Relaxed structures from a DFT study of these cases:
- MoOCl4 adsorbed on a full inhibitor layer of butylphosphonic acid (bound by BuPO3H2 → PC4H10O3* + ½ H2; 5.6 per nm²) on bare TiN(100)
- the reaction MoOCl4 → MoOCl3* + Cl* at a full inhibitor layer of butylphosphonic acid (bound by BuPO3H2 → PC4H10O3* + ½ H2; 5.6 per nm²) on bare TiN(100)
- the reaction [C4H9O3P]H* + MoOCl4 → [C4H9O3P]MoOCl3* + HCl at a full inhibitor layer of butylphosphonic acid (bound by BuPO3H2 → PC4H10O3* + ½ H2; 5.6 per nm²) on bare TiN(100)
- MoOCl4 adsorbed on a full inhibitor layer of butylphosphonic acid (bound by BuPO3H2 → PC4H10O3* + ½ H2; 5.6 per nm²), less one molecule per cell, on bare TiN(100)
- the reaction MoOCl4 → MoOCl3* + Cl* at a full inhibitor layer of butylphosphonic acid (bound by BuPO3H2 → PC4H10O3* + ½ H2; 5.6 per nm²), less one molecule per cell, on bare TiN(100)
- the reaction [C4H9O3P]H* + MoOCl4 → [C4H9O3P]MoOCl3* + HCl at a full inhibitor layer of butylphosphonic acid (bound by BuPO3H2 → PC4H10O3* + ½ H2; 5.6 per nm²), less one molecule per cell, on bare TiN(100)

They can include metastable forms and reference structures, such as a clean host or a free molecule. Learned potentials proposed many of the starting structures, and made any amorphous part.

A slab (C36Cl4H90MoN80O28P9Ti80, net moment 2.8 μB), relaxed in r2SCAN+rVV10 with the first 80 atoms held:
328
Lattice="13.3585 0 0 0 13.3585 0 0 0 30" pbc="T T F"
N 0 0 6
N 6.679 0 6
Ti 4.676 0.668 6
Ti 11.355 0.668 6
N 2.672 1.336 6
N 9.351 1.336 6
Ti 0.668 2.004 6
Ti 7.347 2.004 6
N 5.343 2.672 6
N 12.023 2.672 6
Ti 3.34 3.34 6
Ti 10.019 3.34 6
N 1.336 4.008 6
N 8.015 4.008 6
Ti 6.011 4.676 6
Ti 12.691 4.676 6
N 4.008 5.343 6
N 10.687 5.343 6
Ti 2.004 6.011 6
Ti 8.683 6.011 6
N 0 6.679 6
N 6.679 6.679 6
Ti 4.676 7.347 6
Ti 11.355 7.347 6
N 2.672 8.015 6
N 9.351 8.015 6
Ti 0.668 8.683 6
Ti 7.347 8.683 6
N 5.343 9.351 6
N 12.023 9.351 6
Ti 3.34 10.019 6
Ti 10.019 10.019 6
N 1.336 10.687 6
N 8.015 10.687 6
Ti 6.011 11.355 6
Ti 12.691 11.355 6
N 4.008 12.023 6
N 10.687 12.023 6
Ti 2.004 12.691 6
Ti 8.683 12.691 6
Ti 0 0 8.112
Ti 6.679 0 8.112
N 4.676 0.668 8.112
N 11.355 0.668 8.112
Ti 2.672 1.336 8.112
Ti 9.351 1.336 8.112
N 0.668 2.004 8.112
N 7.347 2.004 8.112
Ti 5.343 2.672 8.112
Ti 12.023 2.672 8.112
N 3.34 3.34 8.112
N 10.019 3.34 8.112
Ti 1.336 4.008 8.112
Ti 8.015 4.008 8.112
N 6.011 4.676 8.112
N 12.691 4.676 8.112
Ti 4.008 5.343 8.112
Ti 10.687 5.343 8.112
N 2.004 6.011 8.112
N 8.683 6.011 8.112
Ti 0 6.679 8.112
Ti 6.679 6.679 8.112
N 4.676 7.347 8.112
N 11.355 7.347 8.112
Ti 2.672 8.015 8.112
Ti 9.351 8.015 8.112
N 0.668 8.683 8.112
N 7.347 8.683 8.112
Ti 5.343 9.351 8.112
Ti 12.023 9.351 8.112
N 3.34 10.019 8.112
N 10.019 10.019 8.112
Ti 1.336 10.687 8.112
Ti 8.015 10.687 8.112
N 6.011 11.355 8.112
N 12.691 11.355 8.112
Ti 4.008 12.023 8.112
Ti 10.687 12.023 8.112
N 2.004 12.691 8.112
N 8.683 12.691 8.112
Ti 4.675 0.67 10.226
Ti 11.361 0.669 10.213
N 9.353 1.337 10.247
Ti 0.668 2.014 10.226
Ti 7.345 2 10.221
Ti 3.342 3.342 10.225
Ti 10.014 3.348 10.229
Ti 6.009 4.67 10.227
Ti 12.686 4.689 10.233
Ti 1.996 6.014 10.239
Ti 8.691 6.02 10.228
N 6.683 6.68 10.244
Ti 4.675 7.342 10.227
Ti 11.351 7.356 10.224
N 9.351 8.017 10.228
Ti 0.666 8.669 10.226
Ti 7.358 8.693 10.218
Ti 3.337 10.016 10.226
Ti 10.019 10.015 10.211
Ti 6.017 11.344 10.218
Ti 12.694 11.355 10.217
Ti 2.008 12.685 10.216
Ti 8.682 12.687 10.219
N 0.006 0.003 10.253
N 2.671 1.336 10.254
N 5.343 2.67 10.259
N 12.021 2.679 10.256
N 1.334 4.013 10.259
N 8.013 4.009 10.264
N 4.004 5.343 10.266
N 10.684 5.348 10.267
N 13.354 6.679 10.277
N 2.671 8.013 10.262
N 5.344 9.347 10.261
N 12.027 9.355 10.262
N 1.336 10.681 10.259
N 8.019 10.69 10.267
N 4.013 12.02 10.257
N 10.69 12.024 10.253
N 6.678 13.355 10.255
N 10.039 10.034 12.242
N 4.667 0.678 12.298
N 11.372 0.652 12.258
Ti 9.354 1.332 12.338
N 0.661 2.022 12.295
N 7.351 1.983 12.294
N 3.344 3.321 12.286
N 10.003 3.361 12.308
N 6.003 4.68 12.304
N 12.681 4.673 12.317
N 1.981 6.029 12.317
N 8.684 6.002 12.287
Ti 6.696 6.668 12.329
N 4.681 7.325 12.279
N 11.363 7.375 12.253
N 0.67 8.658 12.284
N 7.337 8.714 12.273
N 3.334 10.029 12.293
N 6.026 11.325 12.277
N 12.692 11.377 12.286
N 2.015 12.667 12.274
N 8.678 12.704 12.284
Ti 0.003 0.007 12.357
Ti 6.682 0.002 12.376
Ti 2.682 1.336 12.375
Ti 5.34 2.671 12.374
Ti 12.03 2.685 12.38
Ti 1.333 4.015 12.37
Ti 7.994 3.986 12.383
Ti 4.024 5.334 12.411
Ti 10.649 5.351 12.401
Ti 2.669 8.004 12.378
Ti 5.36 9.345 12.409
Ti 12.035 9.359 12.423
Ti 1.348 10.686 12.399
Ti 4.001 12.015 12.364
Ti 10.703 12.024 12.399
Ti 13.325 6.682 12.481
Ti 9.37 8.074 12.525
Ti 8.01 10.694 12.459
O 2.511 1.182 14.332
O 11.859 2.526 14.329
O 9.389 8.118 14.255
O 5.161 9.21 14.346
O 1.187 10.517 14.341
O 10.535 11.907 14.327
O 6.482 13.195 14.327
O 0.22 0.084 14.409
O 9.605 1.34 14.35
O 7.814 3.797 14.443
O 1.52 4.081 14.422
O 3.798 5.203 14.367
O 10.66 5.618 14.445
O 12.991 6.637 14.437
O 2.881 8.078 14.427
O 12.242 9.468 14.376
O 8.278 10.773 14.417
O 4.208 12.057 14.414
O 5.505 2.752 14.473
Cl 6.866 6.744 14.7
H 8.898 0.238 15.196
P 1.329 0.794 15.212
P 10.671 2.092 15.175
H 9.207 3.672 15.231
P 2.61 4.809 15.239
P 3.995 8.781 15.235
P 13.337 10.132 15.21
P 9.35 11.513 15.229
H 12.958 12.238 15.248
P 5.316 12.772 15.213
H 4.839 1.499 15.286
H 0.902 2.884 15.262
P 6.643 3.326 15.325
P 11.826 6.198 15.34
H 2.168 6.895 15.318
H 3.544 10.86 15.306
Mo 9.106 6.939 15.742
O 9.959 3.325 15.785
O 8.756 12.836 15.826
O 4.734 0.706 15.881
O 0.779 2.099 15.873
O 2.009 6.098 15.896
O 3.431 10.077 15.913
O 12.828 11.463 15.864
H 7.278 1.201 16.218
H 13.113 4.353 16.171
O 6.048 4.522 16.154
H 4.633 6.755 16.238
O 11.127 7.3 16.153
H 11.399 0.157 16.325
H 3.27 2.799 16.253
H 0.511 8.113 16.329
H 6.062 10.783 16.257
H 1.958 12.143 16.284
H 10.054 9.647 16.532
C 11.257 1.203 16.61
C 7.212 2.212 16.615
C 3.15 3.82 16.623
C 12.33 4.994 16.569
C 4.545 7.781 16.601
C 0.48 9.162 16.628
C 5.877 11.805 16.605
C 1.855 13.179 16.614
H 11.433 4.387 16.68
H 6.756 4.947 16.697
C 9.964 10.72 16.703
H 2.86 0.19 16.826
H 12.251 1.621 16.78
H 8.226 2.541 16.841
H 4.154 4.193 16.829
H 5.571 8.118 16.789
H 1.51 9.481 16.805
H 10.979 11.113 16.773
H 6.857 12.23 16.834
Cl 7.96 8.319 17.254
Cl 8.701 5.239 17.542
H 4.003 11.45 17.642
H 5.356 1.97 17.713
H 1.311 3.513 17.735
H 2.712 7.505 17.733
H 13.353 12.895 17.687
H 9.458 0.845 17.751
H 12.046 8.869 17.797
C 10.424 1.333 17.885
C 6.388 2.262 17.907
C 2.334 3.841 17.914
C 12.673 5.567 17.948
C 3.738 7.843 17.897
C 13.02 9.348 17.911
H 8.179 10.714 17.925
C 4.996 11.843 17.858
C 0.999 13.275 17.876
H 0.364 5.867 17.978
C 9.214 11.04 18
H 10.224 2.39 18.087
H 12.077 6.464 18.132
H 12.835 10.413 18.08
H 0.896 0.965 18.17
H 9.199 12.122 18.157
H 4.865 12.882 18.176
H 6.365 3.288 18.285
H 2.283 4.864 18.299
H 3.68 8.878 18.251
H 3.092 1.929 18.531
H 7.119 0.352 18.6
H 4.493 5.95 18.578
H 5.845 10.027 18.641
H 1.794 11.453 18.679
H 12.889 3.614 18.846
H 0.668 7.738 18.922
H 11.351 13.021 18.867
C 6.979 1.368 18.99
C 2.987 2.936 18.955
H 11.3 4.336 19.032
C 4.393 6.973 18.966
H 10.034 9.307 18.972
C 5.613 11.038 18.997
C 1.63 12.484 19.015
C 11.15 0.719 19.075
H 4.006 3.288 19.144
C 12.373 4.56 19.054
H 5.415 7.325 19.145
C 0.387 8.774 19.125
H 12.129 1.199 19.179
H 7.974 1.738 19.244
C 9.867 10.363 19.2
H 2.624 12.892 19.229
H 1.33 9.315 19.272
H 6.572 11.484 19.275
H 8.962 6.308 19.356
H 10.855 10.806 19.368
H 5.113 0.958 20.024
H 3.757 10.494 19.989
H 1.197 2.524 20.116
H 2.591 6.573 20.108
H 13.161 12.057 20.101
C 6.118 1.328 20.245
C 4.718 10.96 20.226
H 9.424 0.33 20.329
C 2.225 2.863 20.269
C 3.603 6.955 20.267
H 11.968 8.292 20.271
C 0.792 12.482 20.284
C 10.384 0.847 20.382
C 12.755 5.08 20.431
C 12.911 8.829 20.396
H 8.098 9.903 20.35
H 0.446 5.386 20.46
C 9.027 10.466 20.464
H 10.185 1.896 20.619
Cl 9.233 6.772 20.553
H 4.509 11.955 20.628
H 0.649 0.137 20.666
H 6.013 2.326 20.678
H 12.146 5.947 20.693
H 3.509 7.961 20.683
H 12.668 9.858 20.67
H 8.771 11.504 20.694
H 2.178 3.841 20.752
H 6.553 0.678 21.007
H 2.705 2.171 20.964
H 4.085 6.328 21.019
H 5.188 10.373 21.017
H 1.267 11.892 21.071
H 10.946 0.416 21.213
H 12.608 4.323 21.204
H 0.086 8.378 21.236
H 9.557 10.052 21.324

A slab (C36Cl3H89MoN80O28P9Ti80), relaxed in r2SCAN+rVV10 with the first 80 atoms held:
326
Lattice="13.3585 0 0 0 13.3585 0 0 0 30" pbc="T T F"
N 0 0 6
N 6.679 0 6
Ti 4.676 0.668 6
Ti 11.355 0.668 6
N 2.672 1.336 6
N 9.351 1.336 6
Ti 0.668 2.004 6
Ti 7.347 2.004 6
N 5.343 2.672 6
N 12.023 2.672 6
Ti 3.34 3.34 6
Ti 10.019 3.34 6
N 1.336 4.008 6
N 8.015 4.008 6
Ti 6.011 4.676 6
Ti 12.691 4.676 6
N 4.008 5.343 6
N 10.687 5.343 6
Ti 2.004 6.011 6
Ti 8.683 6.011 6
N 0 6.679 6
N 6.679 6.679 6
Ti 4.676 7.347 6
Ti 11.355 7.347 6
N 2.672 8.015 6
N 9.351 8.015 6
Ti 0.668 8.683 6
Ti 7.347 8.683 6
N 5.343 9.351 6
N 12.023 9.351 6
Ti 3.34 10.019 6
Ti 10.019 10.019 6
N 1.336 10.687 6
N 8.015 10.687 6
Ti 6.011 11.355 6
Ti 12.691 11.355 6
N 4.008 12.023 6
N 10.687 12.023 6
Ti 2.004 12.691 6
Ti 8.683 12.691 6
Ti 0 0 8.112
Ti 6.679 0 8.112
N 4.676 0.668 8.112
N 11.355 0.668 8.112
Ti 2.672 1.336 8.112
Ti 9.351 1.336 8.112
N 0.668 2.004 8.112
N 7.347 2.004 8.112
Ti 5.343 2.672 8.112
Ti 12.023 2.672 8.112
N 3.34 3.34 8.112
N 10.019 3.34 8.112
Ti 1.336 4.008 8.112
Ti 8.015 4.008 8.112
N 6.011 4.676 8.112
N 12.691 4.676 8.112
Ti 4.008 5.343 8.112
Ti 10.687 5.343 8.112
N 2.004 6.011 8.112
N 8.683 6.011 8.112
Ti 0 6.679 8.112
Ti 6.679 6.679 8.112
N 4.676 7.347 8.112
N 11.355 7.347 8.112
Ti 2.672 8.015 8.112
Ti 9.351 8.015 8.112
N 0.668 8.683 8.112
N 7.347 8.683 8.112
Ti 5.343 9.351 8.112
Ti 12.023 9.351 8.112
N 3.34 10.019 8.112
N 10.019 10.019 8.112
Ti 1.336 10.687 8.112
Ti 8.015 10.687 8.112
N 6.011 11.355 8.112
N 12.691 11.355 8.112
Ti 4.008 12.023 8.112
Ti 10.687 12.023 8.112
N 2.004 12.691 8.112
N 8.683 12.691 8.112
Ti 4.675 0.669 10.226
Ti 11.361 0.667 10.214
N 9.353 1.337 10.247
Ti 0.669 2.015 10.226
Ti 7.346 2.001 10.222
Ti 3.342 3.341 10.225
Ti 10.016 3.35 10.232
Ti 6.008 4.672 10.228
Ti 12.685 4.686 10.235
Ti 1.994 6.015 10.24
Ti 8.684 6.006 10.229
N 6.682 6.68 10.242
Ti 4.674 7.339 10.227
Ti 11.361 7.351 10.225
N 9.351 8.016 10.222
Ti 0.665 8.673 10.227
Ti 7.348 8.696 10.221
Ti 3.339 10.017 10.228
Ti 10.023 10.027 10.211
Ti 6.019 11.346 10.221
Ti 12.696 11.354 10.218
N 10.69 12.027 10.25
Ti 2.008 12.685 10.217
Ti 8.68 12.685 10.221
N 0.006 0.003 10.253
N 2.672 1.336 10.254
N 5.343 2.67 10.259
N 12.021 2.678 10.255
N 1.334 4.013 10.26
N 8.012 4.005 10.261
N 4.003 5.343 10.265
N 10.684 5.349 10.268
N 13.356 6.678 10.274
N 2.671 8.013 10.262
N 5.341 9.347 10.258
N 12.026 9.354 10.262
N 1.337 10.682 10.258
N 8.02 10.689 10.268
N 4.013 12.02 10.257
N 6.678 13.355 10.255
N 4.668 0.677 12.299
N 11.373 0.653 12.258
Ti 9.353 1.333 12.336
N 0.662 2.022 12.295
N 7.351 1.981 12.291
N 3.344 3.322 12.287
N 10.005 3.361 12.312
N 6.002 4.68 12.306
N 12.679 4.674 12.324
N 1.984 6.029 12.318
N 8.681 6.005 12.296
Ti 6.696 6.672 12.331
N 4.68 7.325 12.28
N 11.354 7.373 12.271
Ti 9.359 8.052 12.306
N 0.67 8.661 12.284
N 7.345 8.708 12.291
N 3.333 10.029 12.296
N 10.037 10.027 12.255
N 6.028 11.326 12.279
N 12.692 11.376 12.288
N 2.015 12.668 12.276
N 8.678 12.702 12.289
Ti 0.005 0.008 12.355
Ti 2.682 1.336 12.373
Ti 5.342 2.67 12.371
Ti 12.029 2.685 12.374
Ti 1.332 4.017 12.37
Ti 7.999 3.998 12.378
Ti 4.022 5.335 12.408
Ti 10.65 5.358 12.396
Ti 2.67 8.005 12.379
Ti 5.365 9.346 12.398
Ti 12.025 9.358 12.42
Ti 1.346 10.684 12.395
Ti 4.001 12.016 12.364
Ti 10.701 12.023 12.391
Ti 6.684 13.355 12.375
Ti 13.322 6.685 12.454
Ti 8.023 10.684 12.463
O 2.516 1.188 14.336
O 9.607 1.338 14.349
O 11.873 2.516 14.328
O 9.384 8.128 14.26
O 5.166 9.215 14.347
O 1.187 10.515 14.341
O 10.545 11.928 14.334
O 6.485 13.194 14.33
O 0.224 0.087 14.413
O 7.821 3.795 14.434
O 1.521 4.085 14.427
O 3.802 5.206 14.369
O 13.008 6.646 14.443
O 2.883 8.08 14.432
O 12.235 9.471 14.386
O 8.306 10.757 14.439
O 4.206 12.061 14.42
O 5.508 2.746 14.473
O 10.642 5.684 14.49
Cl 6.912 6.778 14.706
H 8.889 0.248 15.195
P 1.334 0.799 15.213
P 10.682 2.081 15.167
H 9.243 3.688 15.235
P 2.614 4.814 15.238
P 4 8.786 15.231
P 13.336 10.136 15.209
P 9.366 11.531 15.235
H 12.969 12.245 15.247
P 5.318 12.774 15.214
H 4.848 1.502 15.291
H 0.902 2.888 15.266
P 6.648 3.334 15.31
P 11.848 6.233 15.349
H 2.169 6.898 15.322
H 3.547 10.864 15.31
Mo 9.183 7.109 15.644
O 9.983 3.318 15.785
O 8.749 12.847 15.827
O 4.743 0.709 15.888
O 0.783 2.103 15.878
O 2.015 6.101 15.902
O 3.436 10.08 15.917
O 12.838 11.47 15.865
O 6.046 4.539 16.124
H 7.284 1.221 16.229
H 13.148 4.412 16.186
H 4.639 6.76 16.236
O 11.165 7.367 16.162
H 11.399 0.144 16.324
H 3.271 2.803 16.261
H 0.516 8.122 16.339
H 6.061 10.785 16.257
H 1.963 12.149 16.288
C 11.264 1.191 16.605
C 7.215 2.236 16.615
C 3.153 3.826 16.626
H 6.765 5.032 16.58
C 12.34 5.025 16.58
C 4.552 7.786 16.6
C 0.489 9.174 16.63
H 10.136 9.706 16.571
C 5.879 11.806 16.606
C 1.861 13.186 16.616
H 11.457 4.393 16.658
C 10.001 10.776 16.725
H 2.867 0.197 16.825
H 12.261 1.604 16.772
H 8.229 2.568 16.838
H 4.156 4.198 16.835
H 5.577 8.123 16.791
H 1.521 9.493 16.794
H 11.002 11.205 16.79
H 6.86 12.231 16.832
Cl 8.019 8.402 17.201
Cl 8.791 5.351 17.306
H 4.008 11.448 17.646
H 5.356 2.005 17.708
H 1.309 3.521 17.73
H 2.712 7.516 17.72
H 0.005 12.9 17.693
H 9.464 0.85 17.751
H 12.065 8.898 17.817
C 10.433 1.334 17.88
C 6.388 2.294 17.904
C 2.33 3.857 17.913
C 3.738 7.849 17.891
C 13.044 9.37 17.92
H 8.206 10.771 17.938
C 5 11.846 17.86
C 1.008 13.284 17.879
C 12.646 5.585 17.972
H 0.334 5.893 18.029
C 9.245 11.084 18.02
H 10.238 2.393 18.073
H 12.869 10.438 18.087
H 0.901 0.976 18.167
H 12.039 6.475 18.153
H 3.682 8.883 18.246
H 9.237 12.164 18.192
H 4.865 12.886 18.174
H 6.367 3.323 18.276
H 2.27 4.885 18.284
H 7.108 0.382 18.597
H 3.086 1.955 18.564
H 4.478 5.952 18.577
H 5.857 10.038 18.65
H 1.806 11.469 18.695
H 12.887 3.635 18.866
H 0.691 7.755 18.922
H 11.357 13.029 18.879
C 6.971 1.397 18.989
C 2.978 2.969 18.971
H 11.27 4.301 18.988
C 4.378 6.974 18.965
H 10.043 9.332 18.965
C 5.62 11.049 19.003
C 1.643 12.503 19.023
C 11.158 0.73 19.076
C 12.333 4.56 19.058
C 0.418 8.793 19.128
H 12.139 1.208 19.174
H 7.969 1.761 19.246
H 3.996 3.325 19.158
H 5.399 7.325 19.153
C 9.886 10.385 19.214
H 2.638 12.913 19.228
H 1.365 9.328 19.268
H 6.578 11.502 19.278
H 10.879 10.812 19.391
H 5.104 0.982 20.017
H 3.768 10.499 19.996
H 1.186 2.564 20.129
H 2.568 6.58 20.095
H 13.178 12.089 20.12
C 6.107 1.357 20.241
C 4.725 10.973 20.232
H 9.429 0.362 20.334
C 2.208 2.919 20.281
C 3.581 6.959 20.261
H 12.008 8.321 20.287
C 0.811 12.514 20.295
C 10.393 0.873 20.382
C 12.955 8.853 20.407
H 8.102 9.941 20.351
C 12.64 5.079 20.454
H 0.319 5.415 20.53
C 9.045 10.479 20.478
H 10.199 1.926 20.608
H 4.509 11.969 20.626
H 0.671 0.174 20.667
H 5.995 2.355 20.672
H 2.147 3.909 20.738
H 12.002 5.93 20.699
H 3.487 7.965 20.676
H 12.719 9.882 20.683
H 8.807 11.517 20.726
H 6.542 0.709 21.006
H 2.691 2.25 20.997
H 4.054 6.328 21.016
H 5.198 10.395 21.029
H 1.289 11.932 21.086
H 10.953 0.448 21.217
H 12.483 4.312 21.215
H 0.133 8.397 21.243
H 9.565 10.044 21.334
